Relaxed surfaces of AgMgCl3 (R-3)

Miller indices refer to the conventional cell with roughly a = 6.6 Å, c = 18.6 Å. A slab's termination, or an adsorbate's site, needn't be the most stable one. Unless it was free, the lattice is the bulk crystal's, which may come from another functional.

A (0001) slab (6 Ag, 18 Cl and 6 Mg atoms), relaxed in r2SCAN+rVV10:
30
Lattice="6.5605 0 0 -3.2803 5.6816 0 0 0 30.3821" pbc="T T F"
Cl 4.13 0.016 7.869
Cl 1.229 2.097 7.869
Cl 4.482 3.568 7.869
Ag 0 0 8.648
Mg 3.28 1.894 9.242
Mg 0 3.788 9.169
Cl -1.196 2.131 10.714
Cl 2.033 3.581 10.714
Cl -0.837 5.651 10.714
Ag 0 0 11.618
Ag 0 3.788 12.848
Cl 4.54 0.187 13.78
Cl 1.173 1.657 13.78
Cl 4.129 3.838 13.78
Mg 3.28 1.894 15.103
Mg 0 0 15.279
Cl 2.108 0.237 16.602
Cl 5.301 1.707 16.602
Cl 2.432 3.738 16.602
Ag 0 3.788 17.534
Ag 3.28 1.894 18.764
Cl 0.837 1.924 19.669
Cl -2.033 3.995 19.669
Cl 1.196 5.444 19.669
Mg 0 0 21.141
Mg 0 3.788 21.213
Ag 3.28 1.894 21.734
Cl -0.849 1.878 22.513
Cl 2.079 4.007 22.513
Cl -1.229 5.478 22.513

A (10-17) slab (10 Ag, 30 Cl and 10 Mg atoms), relaxed in r2SCAN+rVV10 with the first 22 atoms held:
50
Lattice="6.5605 0 0 -3.2803 14.5019 0 0 0 27.976" pbc="T T F"
Cl 1.196 1.39 11.564
Cl -1.196 8.997 11.806
Cl 4.549 2.682 12.137
Ag 0 11.244 12.057
Mg 0 6.896 12.517
Cl 2.464 11.006 12.697
Cl 0.816 4.575 12.976
Mg 3.28 8.685 13.156
Cl -1.269 12.899 13.536
Ag 3.28 4.337 13.616
Cl 4.476 6.584 13.867
Cl 2.085 14.191 14.109
Ag 0 1.936 14.36
Cl 1.269 7.876 14.44
Mg 3.28 12.09 14.82
Cl 2.464 1.698 15
Cl 4.096 9.769 15.279
Mg 0 13.879 15.459
Cl 5.292 3.591 15.839
Ag 0 9.531 15.919
Cl 1.196 11.778 16.17
Cl 2.085 4.883 16.412
Cl 1.919 12.595 7.586
Cl 2.341 0.627 8.165
Ag 6.406 0.061 8.548
Mg 0.077 13.096 8.846
Cl 5.355 2.398 8.921
Cl 2.088 3.865 9.522
Cl -1.607 11.803 9.778
Mg 3.283 1.816 10.18
Cl -0.814 5.765 10.4
Mg 0.004 3.481 10.802
Cl 1.005 14.023 10.844
Ag 3.293 5.586 10.944
Ag -2.975 13.432 11.225
Cl 2.018 7.732 11.259
Cl -2.018 13.043 16.717
Ag 2.975 7.344 16.751
Ag -0.013 0.687 17.032
Cl -1.005 6.753 17.132
Mg 3.276 2.793 17.174
Cl 4.094 0.508 17.576
Mg -0.002 4.458 17.796
Cl 1.607 8.973 18.198
Cl 1.192 2.409 18.454
Cl 4.485 3.875 19.055
Mg -0.077 7.68 19.13
Ag 3.434 6.212 19.428
Cl 0.939 5.647 19.811
Cl 4.642 8.181 20.39

A (0001) slab (8 Ag, 24 Cl and 8 Mg atoms), relaxed in r2SCAN+rVV10 with the first 12 atoms held:
40
Lattice="6.5605 0 0 -3.2803 5.6816 0 0 0 36.2605" pbc="T T F"
Mg 3.28 1.894 15.12
Mg 0 0 15.262
Cl 2.085 0.261 16.622
Cl 5.292 1.675 16.622
Cl 2.464 3.745 16.622
Ag 0 3.788 17.304
Ag 3.28 1.894 18.957
Cl 0.816 1.936 19.638
Cl -2.012 4.007 19.638
Cl 1.196 5.42 19.638
Mg 0 0 20.999
Mg 0 3.788 21.14
Cl 4.13 0.016 7.866
Cl 1.23 2.097 7.866
Cl 4.482 3.568 7.866
Ag 0 0 8.646
Mg 3.28 1.894 9.238
Mg 0 3.788 9.165
Cl -1.195 2.131 10.709
Cl 2.032 3.581 10.709
Cl -0.837 5.651 10.709
Ag 0 0 11.618
Ag 0 3.788 12.84
Cl 4.535 0.188 13.78
Cl 1.175 1.66 13.78
Cl 4.13 3.834 13.78
Cl -0.85 1.848 22.481
Cl 2.105 4.021 22.481
Cl -1.255 5.494 22.481
Ag 3.28 1.894 23.42
Ag 0 0 24.643
Cl 4.117 0.03 25.552
Cl 1.248 2.101 25.552
Cl 4.475 3.551 25.552
Mg 0 3.788 27.022
Mg 3.28 1.894 27.095
Ag 0 0 27.614
Cl -1.201 2.113 28.395
Cl 2.051 3.584 28.395
Cl -0.849 5.665 28.395
